Relaxed point defects in HgCd4Se5 (P3m1)

Each is one defect in a periodic cell, named by the atoms that it adds and removes. Nearby atoms may have rearranged, and its site needn't be the most stable one. Unless it was free, the lattice is the bulk crystal's, which may come from another functional.

One interstitial Hg atom (Cd32Hg9Se40, charge +1, atomic moments summing to 0.6 μB), loosely relaxed in r2SCAN+rVV10:
81
Lattice="8.6448 0 0 4.3224 7.4867 0 0 0 35.2704" pbc="T T T"
Hg 4.89 0.274 0.03
Hg 5.986 4.191 0.126
Hg 4.293 6.508 0.939
Se 8.409 7.403 2.543
Se 10.671 3.836 2.607
Se 6.278 3.634 2.669
Se 12.766 7.482 3.313
Cd 4.032 2.345 3.558
Cd 8.538 2.616 3.578
Cd 6.337 6.033 3.735
Cd 10.404 6.207 3.795
Se 4.459 2.688 6.125
Se 8.729 2.635 6.205
Se 6.689 6.382 6.277
Se 10.833 6.28 6.353
Hg 0.171 0.14 7.005
Hg 4.601 0.377 7.268
Hg 2.384 3.791 7.253
Hg 6.785 4.004 7.319
Se 12.837 7.396 9.661
Se 6.325 3.635 9.831
Se 10.66 3.649 9.824
Se 8.505 7.398 9.804
Cd 6.279 6.143 10.647
Cd 10.682 6.158 10.629
Cd 8.476 2.333 10.652
Cd 4.122 2.361 10.723
Se 6.53 6.288 13.249
Se 10.86 6.277 13.245
Se 4.377 2.541 13.308
Se 8.696 2.521 13.255
Cd 4.4 0.046 14.137
Cd 2.22 3.806 14.141
Cd 6.575 3.813 14.133
Cd 0.067 0.05 14.152
Se 6.46 3.716 16.753
Se 10.779 3.717 16.763
Se 8.618 7.458 16.758
Se 12.944 7.46 16.767
Cd 4.282 2.454 17.615
Cd 8.598 2.455 17.621
Cd 6.442 6.192 17.617
Cd 10.762 6.199 17.615
Se 4.395 2.538 20.25
Se 6.55 6.276 20.246
Se 10.878 6.297 20.243
Se 8.705 2.538 20.251
Cd 0.094 0.059 21.098
Cd 4.402 0.052 21.085
Cd 2.244 3.811 21.058
Cd 6.57 3.805 21.113
Se 10.795 3.754 23.701
Se 4.345 7.465 23.742
Se 8.644 7.454 23.727
Se 6.494 3.738 23.757
Cd 4.287 2.464 24.482
Cd 8.648 2.462 24.552
Cd 6.477 6.213 24.625
Cd 10.804 6.224 24.563
Se 4.346 2.557 27.136
Se 8.754 2.523 27.21
Se 10.855 6.305 27.219
Se 6.55 6.283 27.284
Cd 6.558 3.743 27.914
Cd 4.414 0.118 28.047
Cd 0.058 0.059 28.075
Cd 2.254 3.829 28.061
Se 6.431 3.507 30.574
Se 4.236 0.045 30.706
Se 2.2 3.794 30.725
Se 8.618 0.007 30.753
Cd 6.419 6.013 31.184
Cd 8.675 2.562 31.509
Cd 10.69 6.276 31.531
Cd 4.268 2.477 31.719
Se 7.246 5.836 33.819
Hg 1.358 0.385 34.033
Se 8.514 2.454 34.183
Se 10.986 6.245 34.221
Se 4.097 2.6 34.368
Hg 10.423 3.906 35.246

One interstitial Cd atom (Cd33Hg8Se40, charge +2), relaxed in r2SCAN+rVV10:
81
Lattice="8.6448 0 0 4.3224 7.4867 0 0 0 35.2704" pbc="T T T"
Hg 10.304 4.025 0.073
Se 4.479 0.042 2.309
Se 6.37 3.575 2.364
Se 0.249 0.11 2.591
Se 10.825 3.868 2.667
Cd 6.76 6.043 2.93
Cd 10.955 6.42 3.246
Cd 4.245 2.386 3.433
Cd 8.587 2.708 3.376
Cd 0.697 0.114 5.263
Se 6.853 5.843 5.753
Se 8.412 2.429 6.045
Se 10.747 6.14 6.001
Se 4.085 2.434 6.08
Hg 10.509 3.597 7.084
Hg 8.554 7.47 7.078
Hg 6.04 3.803 7.213
Hg 12.139 7.079 7.832
Se 10.815 3.854 9.676
Se 8.651 7.431 9.692
Se 6.385 3.675 9.757
Se 0.055 0.086 10.071
Cd 4.162 2.395 10.691
Cd 8.658 2.706 10.703
Cd 6.559 6.113 10.715
Cd 10.738 6.244 10.864
Se 4.316 2.557 13.271
Se 8.636 2.594 13.286
Se 6.492 6.312 13.291
Se 10.785 6.289 13.412
Cd 8.672 0.108 14.206
Cd 6.485 3.839 14.238
Cd 4.317 0.115 14.28
Cd 2.191 3.781 14.279
Se 6.401 3.718 16.823
Se 12.902 7.475 16.8
Se 10.737 3.712 16.862
Se 8.567 7.47 16.861
Cd 8.541 2.454 17.739
Cd 6.378 6.196 17.733
Cd 10.727 6.206 17.719
Cd 4.234 2.456 17.772
Se 8.67 2.548 20.345
Se 6.513 6.287 20.338
Se 10.845 6.293 20.331
Se 4.352 2.546 20.374
Cd 0.054 0.068 21.215
Cd 4.376 0.053 21.211
Cd 6.535 3.816 21.226
Cd 10.847 3.819 21.217
Se 4.319 7.469 23.846
Se 8.627 7.455 23.845
Se 6.461 3.731 23.858
Se 10.779 3.73 23.853
Cd 4.282 2.453 24.663
Cd 8.602 2.46 24.687
Cd 6.453 6.207 24.714
Cd 10.785 6.217 24.68
Se 4.369 2.501 27.322
Se 8.694 2.516 27.344
Se 10.916 6.296 27.333
Se 6.566 6.256 27.373
Cd 2.228 3.802 28.075
Cd 6.534 3.761 28.14
Cd 4.434 0.025 28.156
Cd 0.119 0.052 28.205
Se 6.449 3.647 30.821
Se 10.799 3.752 30.758
Se 8.755 7.416 30.839
Se 0.119 0.002 30.899
Cd 4.236 2.422 31.571
Cd 8.659 2.523 31.621
Cd 6.578 6.124 31.562
Cd 10.918 6.186 31.663
Se 3.938 2.442 34.286
Se 8.423 2.568 34.343
Se 7.077 6.039 34.281
Se 11.398 6.129 34.329
Hg 1.05 0.393 34.554
Hg 5.315 0.365 34.81
Hg 5.81 3.979 34.968

One interstitial Cd atom (Cd33Hg8Se40, charge +1, atomic moments summing to 0.7 μB), loosely relaxed in r2SCAN+rVV10:
81
Lattice="8.6448 0 0 4.3224 7.4867 0 0 0 35.2704" pbc="T T T"
Hg 10.675 4.084 0.037
Se 4.352 -0.001 2.403
Se 6.321 3.467 2.408
Se 0.025 0.01 2.608
Se 10.793 3.815 2.648
Cd 6.538 5.985 2.847
Cd 8.581 2.628 3.371
Cd 10.735 6.3 3.533
Cd 4.175 2.359 3.566
Cd 0.709 0.065 5.266
Se 7.18 6.023 5.544
Se 8.445 2.444 6.041
Se 4.194 2.62 6.175
Se 10.97 6.263 6.178
Hg 10.492 3.751 6.946
Hg 4.622 0.19 7.091
Hg 6.255 4.157 7.073
Hg 4.544 6.93 7.939
Se 10.688 3.773 9.637
Se 6.317 3.716 9.669
Se 8.45 7.439 9.673
Se 8.464 0.015 10.43
Cd 4.115 2.426 10.618
Cd 8.534 2.653 10.675
Cd 6.388 6.1 10.788
Cd 10.486 6.149 10.764
Se 4.298 2.552 13.236
Se 8.613 2.6 13.311
Se 6.517 6.269 13.384
Se 10.74 6.257 13.369
Cd 8.643 0.077 14.096
Cd 4.336 0.12 14.264
Cd 6.457 3.788 14.26
Cd 10.82 3.777 14.253
Se 12.889 7.466 16.742
Se 6.402 3.714 16.862
Se 10.745 3.71 16.861
Se 8.57 7.484 16.87
Cd 8.556 2.43 17.691
Cd 6.366 6.216 17.681
Cd 10.732 6.211 17.683
Cd 4.234 2.462 17.769
Se 8.677 2.534 20.318
Se 6.512 6.282 20.311
Se 10.846 6.285 20.315
Se 4.352 2.54 20.384
Cd 4.374 0.041 21.183
Cd 0.054 0.059 21.187
Cd 6.545 3.809 21.187
Cd 10.842 3.813 21.193
Se 6.459 3.719 23.826
Se 10.777 3.727 23.834
Se 8.622 7.452 23.825
Se 12.95 7.461 23.823
Cd 4.279 2.451 24.651
Cd 8.602 2.454 24.663
Cd 6.444 6.198 24.672
Cd 10.774 6.209 24.673
Se 4.371 2.511 27.308
Se 8.696 2.516 27.312
Se 6.552 6.256 27.322
Se 10.899 6.288 27.321
Cd 4.413 0.029 28.14
Cd 2.225 3.796 28.102
Cd 6.547 3.772 28.136
Cd 0.111 0.051 28.188
Se 6.465 3.661 30.803
Se 10.789 3.74 30.759
Se 8.664 7.407 30.798
Se 4.385 7.483 30.857
Cd 4.263 2.419 31.539
Cd 6.495 6.129 31.64
Cd 10.824 6.197 31.633
Cd 8.649 2.496 31.663
Se 3.973 2.407 34.216
Se 11.357 6.318 34.241
Se 6.981 6.047 34.315
Se 8.558 2.732 34.356
Hg 0.989 0.445 34.639
Hg 5.983 3.757 35.033
Hg 5.118 0.232 35.108

Se in place of one Hg atom (Cd32Hg7Se41, charge +2), loosely relaxed in r2SCAN+rVV10:
80
Lattice="8.6448 0 0 4.3224 7.4867 0 0 0 35.2704" pbc="T T T"
Hg 11.065 4.221 0.178
Hg 4.514 0.868 0.55
Se 4.221 7.264 2.318
Se 6.396 3.591 2.56
Se 10.659 3.635 2.661
Se 8.55 7.462 2.882
Cd 8.476 2.2 3.427
Cd 6.291 6.066 3.496
Cd 10.732 6.106 3.56
Cd 4.172 2.506 3.691
Se 8.822 2.524 6.012
Se 6.613 6.351 6.077
Se 11.012 6.365 6.142
Se 4.485 2.66 6.247
Hg 4.587 0.167 7.048
Hg 6.846 3.93 7.069
Hg 2.364 3.952 7.139
Hg 0.299 0.201 7.215
Se 6.426 3.664 9.656
Se 10.705 3.66 9.71
Se 8.564 7.397 9.651
Se 12.904 7.399 9.755
Cd 4.23 2.389 10.55
Cd 8.52 2.4 10.635
Cd 6.411 6.115 10.616
Cd 10.683 6.141 10.604
Se 4.377 2.524 13.179
Se 8.697 2.524 13.247
Se 6.542 6.264 13.232
Se 10.855 6.271 13.219
Cd 0.073 0.039 14.124
Cd 4.397 0.06 14.121
Cd 2.248 3.789 14.113
Cd 6.546 3.784 14.125
Se 10.779 3.711 16.746
Se 6.448 3.707 16.756
Se 12.936 7.445 16.756
Se 8.615 7.459 16.751
Cd 8.595 2.442 17.63
Cd 6.437 6.187 17.646
Cd 10.749 6.187 17.649
Cd 4.266 2.446 17.657
Se 4.359 2.521 20.292
Se 8.686 2.52 20.268
Se 6.526 6.263 20.285
Se 10.838 6.265 20.287
Cd 0.061 0.045 21.158
Cd 4.381 0.046 21.187
Cd 2.217 3.786 21.172
Cd 6.55 3.783 21.164
Se 6.456 3.686 23.806
Se 10.749 3.694 23.814
Se 12.925 7.438 23.801
Se 8.598 7.461 23.831
Cd 8.582 2.417 24.707
Cd 4.261 2.463 24.683
Cd 6.416 6.166 24.661
Cd 10.743 6.176 24.663
Se 4.314 2.555 27.348
Se 6.502 6.204 27.321
Se 10.806 6.21 27.323
Se 8.632 2.429 27.372
Cd 4.35 0.045 28.069
Cd 6.525 3.748 28.228
Cd 10.773 3.745 28.21
Cd 4.352 7.423 28.192
Se 8.543 7.463 30.743
Se 6.445 3.651 30.921
Se 10.625 3.678 30.897
Se 4.239 7.227 30.879
Cd 8.527 2.226 31.648
Cd 4.183 2.436 31.554
Cd 6.474 6.145 31.732
Cd 10.596 6.165 31.727
Se 4.34 2.865 34.26
Se 8.756 2.062 34.394
Se 6.984 6.524 34.378
Se 10.272 6.476 34.409
Se 4.374 7.233 34.7
Hg 6.568 4.102 35.26

Se in place of one Hg atom (Cd32Hg7Se41, charge +1, atomic moments summing to 0.7 μB), loosely relaxed in r2SCAN+rVV10:
80
Lattice="8.6448 0 0 4.3224 7.4867 0 0 0 35.2704" pbc="T T T"
Hg 6.577 4.104 0.01
Hg 11.062 4.234 0.205
Hg 4.506 0.833 0.532
Se 4.208 7.282 2.366
Se 6.407 3.613 2.583
Se 10.652 3.657 2.683
Se 8.541 7.456 2.878
Cd 8.475 2.19 3.446
Cd 6.251 6.094 3.518
Cd 10.753 6.142 3.577
Cd 4.173 2.504 3.667
Se 8.82 2.539 6.032
Se 6.623 6.347 6.097
Se 4.489 2.661 6.232
Se 10.988 6.354 6.169
Hg 4.58 0.182 7.068
Hg 6.844 3.931 7.09
Hg 0.288 0.193 7.194
Hg 2.371 3.937 7.151
Se 6.427 3.663 9.677
Se 10.714 3.657 9.728
Se 8.563 7.403 9.672
Se 12.904 7.4 9.75
Cd 4.233 2.39 10.579
Cd 8.529 2.395 10.646
Cd 6.406 6.121 10.626
Cd 10.686 6.143 10.611
Se 4.378 2.523 13.201
Se 6.542 6.262 13.24
Se 10.857 6.269 13.225
Se 8.698 2.521 13.255
Cd 0.074 0.036 14.137
Cd 4.398 0.054 14.132
Cd 2.246 3.789 14.127
Cd 6.549 3.783 14.141
Se 6.449 3.709 16.766
Se 10.779 3.711 16.755
Se 12.937 7.446 16.764
Se 8.615 7.457 16.758
Cd 8.598 2.445 17.634
Cd 6.439 6.19 17.649
Cd 4.269 2.446 17.656
Cd 10.752 6.189 17.652
Se 4.36 2.518 20.295
Se 8.687 2.517 20.274
Se 6.527 6.261 20.29
Se 10.839 6.264 20.293
Cd 0.058 0.039 21.148
Cd 4.378 0.041 21.176
Cd 2.214 3.781 21.157
Cd 6.546 3.778 21.15
Se 6.454 3.686 23.802
Se 10.749 3.691 23.808
Se 12.926 7.437 23.8
Se 8.597 7.456 23.828
Cd 6.418 6.165 24.649
Cd 10.746 6.175 24.643
Cd 8.584 2.42 24.687
Cd 4.263 2.461 24.665
Se 4.316 2.555 27.333
Se 6.5 6.208 27.315
Se 10.805 6.213 27.308
Se 8.635 2.438 27.355
Cd 4.35 0.047 28.061
Cd 6.525 3.749 28.218
Cd 10.778 3.748 28.196
Cd 4.347 7.434 28.176
Se 8.544 7.478 30.732
Se 4.234 7.25 30.849
Se 6.447 3.642 30.902
Se 10.629 3.681 30.876
Cd 4.181 2.447 31.574
Cd 8.533 2.239 31.693
Cd 6.465 6.143 31.693
Cd 10.597 6.166 31.71
Se 4.334 2.868 34.276
Se 6.993 6.502 34.329
Se 8.765 2.027 34.392
Se 10.283 6.467 34.381
Se 4.38 7.166 34.56

Se in place of one Cd atom (Cd31Hg8Se41, charge +2), loosely relaxed in r2SCAN+rVV10:
80
Lattice="8.6448 0 0 4.3224 7.4867 0 0 0 35.2704" pbc="T T T"
Hg 6.011 3.807 0.242
Hg 10.572 3.839 0.264
Se 8.456 6.933 2.353
Se 8.287 0.553 2.468
Se 2.554 3.577 2.843
Se 5.586 3.66 2.848
Cd 5.958 6.266 3.321
Se 8.466 2.777 3.408
Cd 10.64 6.179 3.56
Cd 4.024 1.501 3.855
Se 8.704 2.521 5.762
Se 6.628 6.61 5.867
Se 4.613 2.426 6.196
Se 10.905 6.278 6.16
Hg 6.922 4.196 6.892
Hg 2.627 3.854 7.031
Hg 4.619 7.244 7.296
Hg 4.734 0.163 7.47
Se 6.323 3.739 9.449
Se 10.648 3.618 9.583
Se 8.41 0.013 9.759
Se 8.459 7.364 9.907
Cd 4.149 2.443 10.594
Cd 8.389 2.552 10.616
Cd 10.626 6.025 10.656
Cd 6.177 6.089 10.654
Se 4.395 2.588 13.18
Se 8.676 2.569 13.194
Se 6.526 6.302 13.22
Se 10.873 6.271 13.229
Cd 0.072 0.089 14.142
Cd 4.415 0.101 14.1
Cd 2.238 3.797 14.159
Cd 6.564 3.842 14.182
Se 8.6 7.465 16.715
Se 6.436 3.724 16.778
Se 10.766 3.711 16.761
Se 12.917 7.475 16.751
Cd 4.26 2.44 17.677
Cd 8.58 2.459 17.678
Cd 6.418 6.214 17.658
Cd 10.736 6.202 17.655
Se 4.349 2.517 20.303
Se 8.667 2.528 20.305
Se 6.512 6.265 20.287
Se 10.833 6.264 20.287
Cd 0.048 0.042 21.18
Cd 4.367 0.035 21.19
Cd 2.206 3.786 21.19
Cd 6.523 3.79 21.201
Se 10.776 3.713 23.838
Se 8.615 7.451 23.835
Se 12.946 7.463 23.827
Se 6.448 3.724 23.851
Cd 4.272 2.443 24.703
Cd 8.594 2.452 24.704
Cd 6.436 6.206 24.723
Cd 10.77 6.2 24.681
Se 10.876 6.269 27.347
Se 4.338 2.467 27.363
Se 8.676 2.504 27.365
Se 6.522 6.268 27.388
Cd 2.21 3.788 28.145
Cd 6.51 3.764 28.13
Cd 8.727 7.476 28.23
Cd 0.06 0.038 28.25
Se 6.371 3.661 30.812
Se 10.772 3.726 30.834
Se 8.722 7.336 30.916
Se 0.041 0 30.957
Cd 4.211 2.355 31.612
Cd 8.566 2.546 31.615
Cd 6.5 6.107 31.663
Cd 10.893 6.135 31.834
Se 4.054 2.492 34.321
Se 8.407 2.814 34.406
Se 6.849 6.061 34.36
Se 11.296 6.144 34.533
Hg 0.901 0.496 34.585
Hg 5.028 0.219 34.89

Se in place of one Cd atom (Cd31Hg8Se41, charge +1, atomic moments summing to 0.6 μB), relaxed in r2SCAN+rVV10:
80
Lattice="8.6448 0 0 4.3224 7.4867 0 0 0 35.2704" pbc="T T T"
Hg 2.264 3.774 0.133
Hg 6.498 3.754 0.21
Se 8.475 6.954 2.493
Se 8.41 0.218 2.58
Se 5.978 3.522 2.838
Se 2.49 3.571 2.82
Cd 6.038 6.135 3.383
Se 8.558 3.147 3.461
Cd 10.775 6.134 3.461
Cd 4.149 1.721 3.704
Se 8.69 2.691 5.805
Se 6.606 6.435 5.971
Se 10.827 6.385 6.109
Se 4.478 2.428 6.207
Hg 0.161 0.096 6.954
Hg 2.588 4.01 7.024
Hg 6.628 4.031 6.986
Hg 4.49 0.077 7.37
Se 8.521 0.017 9.58
Se 6.384 3.687 9.587
Se 10.696 3.674 9.598
Se 8.527 7.382 9.896
Cd 4.186 2.455 10.58
Cd 8.503 2.455 10.608
Cd 6.247 6.132 10.587
Cd 10.751 6.115 10.6
Se 4.369 2.542 13.19
Se 8.678 2.535 13.203
Se 6.499 6.269 13.191
Se 10.868 6.266 13.205
Cd 4.381 0.048 14.081
Cd 0.065 0.059 14.149
Cd 2.227 3.79 14.131
Cd 6.542 3.803 14.143
Se 10.771 3.713 16.744
Se 8.608 7.456 16.706
Se 6.446 3.717 16.755
Se 12.93 7.466 16.76
Cd 4.266 2.438 17.648
Cd 10.742 6.196 17.645
Cd 8.59 2.459 17.665
Cd 6.433 6.201 17.652
Se 4.369 2.526 20.275
Se 8.693 2.537 20.29
Se 6.534 6.274 20.279
Se 10.851 6.274 20.273
Cd 4.391 0.05 21.18
Cd 0.066 0.052 21.165
Cd 2.234 3.798 21.177
Cd 6.545 3.795 21.177
Se 6.453 3.721 23.817
Se 10.782 3.72 23.817
Se 8.619 7.46 23.818
Se 12.939 7.461 23.805
Cd 4.277 2.452 24.699
Cd 8.599 2.453 24.682
Cd 6.434 6.203 24.692
Cd 10.764 6.201 24.697
Se 8.683 2.524 27.334
Se 6.516 6.279 27.345
Se 10.855 6.279 27.349
Se 4.361 2.513 27.351
Cd 4.38 0.032 28.223
Cd 0.06 0.056 28.238
Cd 2.216 3.792 28.186
Cd 6.541 3.793 28.185
Se 6.422 3.705 30.849
Se 10.754 3.706 30.852
Se 8.612 7.408 30.891
Se 12.935 7.481 30.905
Cd 4.244 2.422 31.669
Cd 8.566 2.486 31.738
Cd 6.409 6.165 31.744
Cd 10.776 6.169 31.744
Se 4.339 2.528 34.351
Se 8.644 2.64 34.432
Se 6.576 6.178 34.42
Se 10.969 6.204 34.417
Hg 4.54 0.08 35.127
Hg 0.25 0.157 35.184

Hg in place of one Se atom (Cd32Hg9Se39, charge +2), loosely relaxed in r2SCAN+rVV10:
80
Lattice="8.6448 0 0 4.3224 7.4867 0 0 0 35.2704" pbc="T T T"
Se 4.231 7.272 2.544
Se 6.295 3.717 2.559
Se 8.558 7.405 2.565
Cd 8.442 2.331 2.699
Se 10.682 3.648 2.684
Cd 4.199 2.368 3.401
Cd 6.42 6.167 3.424
Cd 10.664 6.15 3.421
Se 4.375 2.314 6.104
Se 6.433 6.209 6.089
Se 10.705 6.362 6.111
Hg 8.772 2.623 6.49
Hg 2.678 4.026 7.076
Hg 6.146 3.87 7.295
Hg 4.279 7.166 7.306
Hg 8.484 7.38 7.352
Se 2.171 3.74 9.66
Se 6.461 3.733 9.847
Se 8.632 0 9.853
Se 8.654 7.476 9.907
Cd 8.654 2.507 10.713
Cd 4.226 2.493 10.785
Cd 10.778 6.133 10.783
Cd 6.468 6.221 10.797
Se 8.73 2.572 13.29
Se 10.886 6.298 13.347
Se 4.395 2.555 13.35
Se 6.546 6.296 13.363
Cd 0.092 0.107 14.261
Cd 4.418 0.073 14.267
Cd 2.26 3.824 14.28
Cd 6.589 3.81 14.266
Se 6.448 3.708 16.844
Se 8.604 7.454 16.847
Se 12.924 7.468 16.84
Se 10.763 3.713 16.855
Cd 4.261 2.445 17.745
Cd 6.416 6.191 17.735
Cd 10.746 6.195 17.746
Cd 8.582 2.45 17.765
Se 4.38 2.533 20.345
Se 6.541 6.282 20.337
Se 10.862 6.281 20.347
Se 8.701 2.538 20.361
Cd 0.078 0.053 21.218
Cd 4.398 0.055 21.226
Cd 2.243 3.803 21.219
Cd 6.554 3.806 21.216
Se 6.446 3.722 23.841
Se 10.775 3.716 23.845
Se 12.937 7.452 23.841
Se 8.614 7.459 23.852
Cd 4.273 2.455 24.697
Cd 8.589 2.45 24.667
Cd 6.435 6.197 24.701
Cd 10.759 6.194 24.695
Se 4.366 2.539 27.342
Se 8.683 2.528 27.313
Se 6.514 6.27 27.347
Se 10.853 6.272 27.341
Cd 4.378 0.049 28.132
Cd 2.206 3.786 28.145
Cd 0.055 0.062 28.167
Cd 6.554 3.787 28.164
Se 6.459 3.696 30.837
Se 10.737 3.697 30.816
Se 8.599 7.454 30.8
Se 12.917 7.485 30.84
Cd 4.253 2.452 31.566
Cd 6.414 6.19 31.571
Cd 10.742 6.184 31.567
Cd 8.587 2.457 31.726
Se 4.339 2.565 34.27
Se 10.873 6.242 34.27
Se 6.629 6.327 34.26
Se 8.674 2.534 34.438
Hg 4.463 7.482 35.04
Hg 4.542 0.144 35.135
Hg 6.51 3.892 35.065
Hg 2.282 3.84 35.233

Hg in place of one Se atom (Cd32Hg9Se39, charge -2), loosely relaxed in r2SCAN+rVV10:
80
Lattice="8.6448 0 0 4.3224 7.4867 0 0 0 35.2704" pbc="T T T"
Hg 4.404 0.055 0.095
Hg 2.679 3.827 0.059
Hg 0.054 0.084 0.268
Se 6.257 3.506 2.48
Se 2.083 3.527 2.578
Se 8.574 7.217 2.66
Se 4.359 7.227 2.822
Cd 8.431 2.29 3.497
Cd 4.141 2.204 3.596
Cd 10.728 5.984 3.632
Cd 6.585 5.785 3.889
Hg 8.458 4.223 5.45
Se 4.805 2.36 6.155
Se 10.795 6.301 6.259
Se 6.029 6.601 6.315
Hg 9.339 1.625 6.423
Hg 2.876 3.905 6.84
Hg 8.384 7.428 6.99
Hg 7.346 4.066 7.928
Se 8.503 0.007 9.49
Se 10.717 3.71 9.592
Se 8.557 7.398 9.738
Se 6.356 3.74 10.518
Cd 10.797 6.186 10.511
Cd 8.625 2.326 10.606
Cd 4.088 2.386 10.574
Cd 6.236 6.394 10.608
Se 10.769 6.243 13.235
Se 4.228 2.477 13.311
Se 8.726 2.491 13.317
Se 6.451 6.413 13.323
Cd 6.487 3.819 13.607
Cd 4.361 0.04 14.181
Cd 8.564 0.032 14.165
Cd 10.828 3.811 14.204
Se 6.389 3.705 16.521
Se 8.564 7.447 16.847
Se 12.88 7.46 16.83
Se 10.723 3.717 16.867
Cd 4.292 2.482 17.575
Cd 8.461 2.497 17.562
Cd 6.377 6.1 17.551
Cd 10.713 6.202 17.67
Se 8.621 2.516 20.244
Se 6.476 6.231 20.236
Se 4.332 2.511 20.259
Se 10.801 6.253 20.33
Cd 0.035 0.039 21.113
Cd 4.312 0.031 21.12
Cd 2.172 3.748 21.109
Cd 6.496 3.774 21.158
Se 6.417 3.673 23.798
Se 10.743 3.66 23.765
Se 8.574 7.42 23.774
Se 12.911 7.417 23.766
Cd 10.723 6.145 24.635
Cd 4.234 2.406 24.681
Cd 8.562 2.402 24.665
Cd 6.399 6.155 24.676
Se 4.364 2.474 27.306
Se 8.687 2.483 27.289
Se 6.513 6.213 27.298
Se 10.85 6.218 27.265
Cd 0.055 0.008 28.2
Cd 6.555 3.74 28.23
Cd 2.225 3.753 28.211
Cd 8.71 7.47 28.189
Se 6.409 3.59 30.83
Se 10.703 3.611 30.812
Se 4.252 7.347 30.802
Se 8.583 7.302 30.791
Cd 4.176 2.296 31.689
Cd 8.526 2.308 31.802
Cd 6.382 6.071 31.752
Cd 10.728 6.077 31.779
Se 4.596 2.42 34.24
Se 6.482 6.302 34.34
Se 8.905 2.446 34.368
Se 10.864 6.24 34.365
Hg 6.877 3.873 35.243

Hg in place of one Se atom (Cd32Hg9Se39, charge +1, atomic moments summing to 0.6 μB), relaxed in r2SCAN+rVV10:
80
Lattice="8.6448 0 0 4.3224 7.4867 0 0 0 35.2704" pbc="T T T"
Hg 2.231 3.815 0.017
Se 6.307 3.67 2.615
Se 4.216 7.28 2.64
Se 8.552 7.414 2.57
Se 10.683 3.638 2.71
Cd 8.449 2.32 3.101
Cd 4.182 2.347 3.532
Cd 6.433 6.136 3.48
Cd 10.612 6.131 3.53
Hg 8.756 2.785 6.009
Se 6.521 6.245 6.104
Se 4.392 2.373 6.192
Se 10.788 6.399 6.166
Hg 0.168 0.168 7.109
Hg 2.675 4.073 7.107
Hg 6.403 3.907 7.222
Hg 8.598 7.401 7.326
Se 10.717 3.681 9.655
Se 6.422 3.662 9.81
Se 12.882 7.406 9.75
Se 8.572 7.425 9.901
Cd 8.572 2.373 10.685
Cd 4.177 2.461 10.693
Cd 10.734 6.107 10.701
Cd 6.359 6.159 10.712
Se 4.369 2.54 13.29
Se 8.706 2.542 13.278
Se 6.525 6.275 13.309
Se 10.862 6.274 13.297
Cd 0.068 0.068 14.204
Cd 4.393 0.055 14.186
Cd 2.238 3.804 14.217
Cd 6.559 3.793 14.198
Se 6.451 3.717 16.806
Se 10.771 3.72 16.82
Se 8.611 7.465 16.797
Se 12.931 7.467 16.81
Cd 4.27 2.453 17.701
Cd 8.589 2.456 17.708
Cd 6.431 6.199 17.692
Cd 10.749 6.205 17.701
Se 4.375 2.533 20.321
Se 8.697 2.534 20.327
Se 6.538 6.277 20.315
Se 10.858 6.279 20.322
Cd 0.075 0.052 21.199
Cd 4.393 0.053 21.202
Cd 2.234 3.799 21.2
Cd 6.553 3.8 21.2
Se 6.454 3.72 23.833
Se 10.78 3.718 23.835
Se 8.617 7.462 23.837
Se 12.942 7.458 23.833
Cd 4.277 2.455 24.7
Cd 8.597 2.453 24.688
Cd 6.439 6.198 24.703
Cd 10.76 6.198 24.697
Se 4.363 2.526 27.346
Se 8.681 2.523 27.335
Se 6.524 6.267 27.349
Se 10.848 6.27 27.343
Cd 0.06 0.047 28.192
Cd 4.382 0.045 28.191
Cd 2.213 3.787 28.178
Cd 6.544 3.786 28.194
Se 10.743 3.697 30.838
Se 6.438 3.702 30.854
Se 8.596 7.447 30.85
Se 12.914 7.451 30.851
Cd 4.246 2.445 31.662
Cd 8.573 2.436 31.704
Cd 6.407 6.183 31.679
Cd 10.735 6.173 31.67
Se 4.344 2.589 34.336
Se 10.909 6.239 34.343
Se 6.606 6.314 34.341
Se 8.673 2.518 34.386
Hg 0.167 0.052 35.223
Hg 4.558 0.149 35.169
Hg 6.571 3.87 35.19
